Relaxed crystal structures

ScVWO7 (R-3m), relaxed in r2SCAN+rVV10:
{"group": "R-3m", "cell": {"a": 5.854, "c": 29.085}, "sites": [["Sc", "3a", 0, 0, 0], ["Sc", "3b", 0, 0, 0.5], ["V", "6c", 0, 0, 0.1458], ["W", "6c", 0, 0, 0.2713], ["O", "6c", 0, 0, 0.209], ["O", "18h", 0.1575, 0.8425, 0.1282], ["O", "18h", 0.1619, 0.8381, 0.7067]]}

ScVWO7 (C2/m), relaxed in r2SCAN+rVV10:
{"group": "C2/m", "cell": {"a": 10.044, "b": 5.776, "c": 9.551, "beta": 106.21}, "sites": [["Sc", "2a", 0, 0, 0], ["Sc", "2c", 0, 0, 0.5], ["W", "4i", 0.2786, 0, 0.2919], ["V", "4i", 0.1914, 0.5, 0.0762], ["O", "8j", 0.137, 0.2362, 0.1374], ["O", "8j", 0.3835, 0.237, 0.3704], ["O", "4i", 0.1384, 0, 0.8762], ["O", "4i", 0.3591, 0, 0.1074], ["O", "4i", 0.1504, 0, 0.3866]]}

ScVWO7 (Cm), relaxed in r2SCAN+rVV10:
{"group": "Cm", "cell": {"a": 9.832, "b": 5.718, "c": 9.595, "beta": 104.97}, "sites": [["Sc", "2a", 0, 0, 0], ["W", "2a", -0.0021, 0, 0.5182], ["W", "2a", 0.2774, 0, 0.2929], ["Sc", "2a", 0.7168, 0, 0.7257], ["V", "2a", 0.1864, 0.5, 0.0858], ["V", "2a", 0.815, 0.5, 0.9277], ["O", "4b", 0.1356, 0.2297, 0.1481], ["O", "4b", 0.8672, 0.2387, 0.8624], ["O", "4b", 0.3847, 0.2433, 0.3691], ["O", "4b", 0.5941, 0.2619, 0.6148], ["O", "2a", 0.1418, 0, 0.8775], ["O", "2a", 0.859, 0, 0.1227], ["O", "2a", 0.3613, 0, 0.1115], ["O", "2a", 0.6252, 0, 0.9077], ["O", "2a", 0.1457, 0, 0.3915], ["O", "2a", 0.8507, 0, 0.593]]}

ScVWO7 (P1), relaxed in r2SCAN+rVV10:
{"group": "P1", "cell": {"a": 4.993, "b": 5.328, "c": 9.905, "alpha": 90.52, "beta": 104.56, "gamma": 93.9}, "sites": [["V", "1a", 0, 0, 0], ["Sc", "1a", 0.5619, 0.4297, 0.0599], ["V", "1a", 0.1563, 0.517, 0.3136], ["Sc", "1a", 0.662, -0.0605, 0.2542], ["W", "1a", 0.3506, 0.3938, 0.6821], ["W", "1a", 0.8101, 0.8798, 0.6281], ["O", "1a", 0.3425, 0.0931, 0.1038], ["O", "1a", 0.7902, 0.7891, 0.0751], ["O", "1a", 0.0115, 0.8861, 0.8443], ["O", "1a", 0.84, 0.2627, 0.9717], ["O", "1a", 0.3915, 0.5997, 0.2082], ["O", "1a", 0.8696, 0.2998, 0.2405], ["O", "1a", 0.329, 0.4102, 0.4662], ["O", "1a", 0.0286, 0.7824, 0.3468], ["O", "1a", 0.3244, 0.4117, 0.8582], ["O", "1a", 0.6172, 0.9268, 0.4535], ["O", "1a", 0.5183, 0.7246, 0.691], ["O", "1a", 0.6381, 0.2138, 0.6949], ["O", "1a", -0.0136, 0.6089, 0.613], ["O", "1a", 0.0928, 1.1222, 0.6217]]}

ScVWO7 (P21/c), relaxed in r2SCAN+rVV10:
{"group": "P2_1/c", "cell": {"a": 5.235, "b": 4.977, "c": 19.259, "beta": 93.86}, "sites": [["V", "4e", 0.3269, 0.4706, 0.0778], ["Sc", "4e", 0.764, 0.0128, 0.049], ["W", "4e", 0.2531, 0.4606, 0.264], ["O", "4e", 0.4163, 0.7706, 0.0348], ["O", "4e", 0.1073, 0.2363, 0.0323], ["O", "4e", 0.2139, 0.5523, 0.1531], ["O", "4e", 0.5997, 0.3181, 0.1005], ["O", "4e", 0.7646, 0.8542, 0.149], ["O", "4e", 0.5586, 0.6453, 0.267], ["O", "4e", 0.0531, 0.7588, 0.2681]]}

ScVWO7 (P-1), relaxed in r2SCAN+rVV10:
{"group": "P-1", "cell": {"a": 4.971, "b": 5.309, "c": 38.277, "alpha": 91.43, "beta": 89.84, "gamma": 93.95}, "sites": [["V", "2i", 0.7604, 0.3732, 0.1891], ["Sc", "2i", 0.2946, 0.8065, 0.2038], ["V", "2i", 0.7603, 0.8909, 0.2681], ["Sc", "2i", 0.2938, 0.3144, 0.2531], ["O", "2i", 0.0529, 0.4668, 0.2146], ["O", "2i", 0.514, 0.1665, 0.2087], ["O", "2i", 0.8477, 0.243, 0.1508], ["O", "2i", 0.6196, 0.6399, 0.1813], ["O", "2i", 0.0475, 0.9735, 0.2413], ["O", "2i", 0.5115, 0.6726, 0.2494], ["O", "2i", 0.8599, 0.7855, 0.3062], ["O", "2i", 0.6115, 0.1552, 0.2764], ["V", "2i", 0.2366, 0.6804, 0.1158], ["Sc", "2i", 0.7018, 0.2473, 0.1011], ["V", "2i", 0.2372, 0.1662, 0.0366], ["Sc", "2i", 0.7023, 0.7384, 0.0513], ["O", "2i", 0.9439, 0.5883, 0.0902], ["O", "2i", 0.4825, 0.8874, 0.0962], ["O", "2i", 0.1493, 0.8111, 0.1541], ["O", "2i", 0.3774, 0.4137, 0.1238], ["O", "2i", 0.9442, 0.0833, 0.0622], ["O", "2i", 0.4828, 0.3803, 0.0562], ["O", "2i", 0.1505, 0.2832, 0.9983], ["O", "2i", 0.3782, 0.8967, 0.0286], ["O", "2i", 0.1397, 0.2952, 0.3028], ["W", "2i", 0.768, 0.7646, 0.3606], ["W", "2i", 0.2539, 0.2564, 0.3462], ["O", "2i", 0.9353, 0.0938, 0.3639], ["O", "2i", 0.0518, 0.5847, 0.3642], ["O", "2i", 0.4402, 0.9847, 0.3436], ["O", "2i", 0.5417, 0.4957, 0.3428], ["O", "2i", 0.6422, 0.7607, 0.4038], ["O", "2i", 0.8562, 0.7681, 0.5017], ["W", "2i", 0.2285, 0.277, 0.4439], ["W", "2i", 0.7392, 0.7878, 0.4584], ["O", "2i", 0.0554, 0.9519, 0.4397], ["O", "2i", 0.9456, 0.4604, 0.4415], ["O", "2i", 0.5497, 0.0583, 0.4607], ["O", "2i", 0.4541, 0.546, 0.4627], ["O", "2i", 0.3515, 0.2837, 0.4006]]}

ScVWO7 (P21/c), relaxed in r2SCAN+rVV10:
{"group": "P2_1/c", "cell": {"a": 18.161, "b": 9.929, "c": 5.535, "beta": 85.01}, "sites": [["V", "4e", 0.0671, 0.3753, 0.5889], ["Sc", "4e", 0.0781, 0.8658, 0.575], ["V", "4e", 0.2188, 0.8802, 0.2397], ["Sc", "4e", 0.1985, 0.3814, 0.251], ["W", "4e", 0.4065, 0.8749, 0.3128], ["W", "4e", 0.3935, 0.3682, 0.3147], ["O", "4e", 0.1482, 0.2809, 0.5734], ["O", "4e", 0.0841, 0.4687, 0.3324], ["O", "4e", 0.0524, 0.4715, 0.8359], ["O", "4e", 0.9887, 0.2778, 0.5974], ["O", "4e", 0.3024, 0.8098, 0.2824], ["O", "4e", 0.2232, 0.9686, -0.0141], ["O", "4e", 0.1896, 0.9793, 0.4853], ["O", "4e", 0.1438, 0.7712, 0.2538], ["O", "4e", 0.3002, 0.3116, 0.2782], ["O", "4e", 0.3763, 0.0162, 0.0596], ["O", "4e", 0.3763, 0.9841, 0.5576], ["O", "4e", 0.4241, 0.7705, -0.0136], ["O", "4e", 0.4233, 0.2704, -0.0137], ["O", "4e", 0.5012, 0.9325, 0.2539]]}

ScVWO7 (P213), relaxed in r2SCAN+rVV10:
{"group": "P2_13", "cell": {"a": 8.939}, "sites": [["Sc", "4a", 0.2613, 0.2613, 0.2613], ["V", "4a", 0.8709, 0.8709, 0.8709], ["W", "4a", 0.6342, 0.6342, 0.6342], ["O", "4a", 0.7517, 0.7517, 0.7517], ["O", "12b", 0.0469, 0.8101, 0.8624], ["O", "12b", 0.0552, 0.3185, 0.1576]]}

ScVWO7 (P21/c), relaxed in r2SCAN:
{"group": "P2_1/c", "cell": {"a": 18.199, "b": 10.069, "c": 5.559, "beta": 87.99}, "sites": [["V", "4e", 0.0661, 0.3754, 0.6], ["Sc", "4e", 0.0781, 0.8656, 0.5876], ["V", "4e", 0.2171, 0.8824, 0.2758], ["Sc", "4e", 0.1954, 0.3811, 0.2801], ["W", "4e", 0.4065, 0.8791, 0.3236], ["W", "4e", 0.3934, 0.3751, 0.3266], ["O", "4e", 0.1459, 0.2789, 0.5915], ["O", "4e", 0.0821, 0.4681, 0.3473], ["O", "4e", 0.0532, 0.4697, 0.8457], ["O", "4e", 0.9877, 0.2796, 0.5975], ["O", "4e", 0.302, 0.8136, 0.3071], ["O", "4e", 0.219, 0.9777, 0.0345], ["O", "4e", 0.1884, 0.9729, 0.527], ["O", "4e", 0.1432, 0.7738, 0.2721], ["O", "4e", 0.2992, 0.3211, 0.2929], ["O", "4e", 0.379, 0.0173, 0.5053], ["O", "4e", 0.3786, 0.9811, 0.0096], ["O", "4e", 0.4224, 0.7649, 0.5591], ["O", "4e", 0.4194, 0.2653, 0.5577], ["O", "4e", 0.5017, 0.9253, 0.2546]]}

ScVWO7 (P213), relaxed in r2SCAN:
{"group": "P2_13", "cell": {"a": 8.987}, "sites": [["Sc", "4a", 0.2605, 0.2605, 0.2605], ["V", "4a", 0.8697, 0.8697, 0.8697], ["W", "4a", 0.6345, 0.6345, 0.6345], ["O", "4a", 0.7513, 0.7513, 0.7513], ["O", "12b", 0.0455, 0.8116, 0.8559], ["O", "12b", 0.0536, 0.3179, 0.1591]]}

ScVWO7 (P-1), relaxed in r2SCAN+rVV10:
{"group": "P-1", "cell": {"a": 5.578, "b": 6.951, "c": 7.698, "alpha": 63.47, "beta": 69.15, "gamma": 74.82}, "sites": [["Sc", "2i", 0.1747, 0.0765, 0.2641], ["V", "2i", 0.2728, 0.2934, 0.5563], ["W", "2i", 0.2603, 0.6654, 0.0646], ["O", "2i", 0.0658, 0.3965, 0.7407], ["O", "2i", 0.088, 0.1557, 0.5176], ["O", "2i", 0.1389, 0.751, 0.8559], ["O", "2i", 0.2595, 0.9149, 0.0745], ["O", "2i", 0.3688, 0.3491, 0.078], ["O", "2i", 0.3835, 0.4961, 0.3372], ["O", "2i", 0.4844, 0.8807, 0.3636]]}
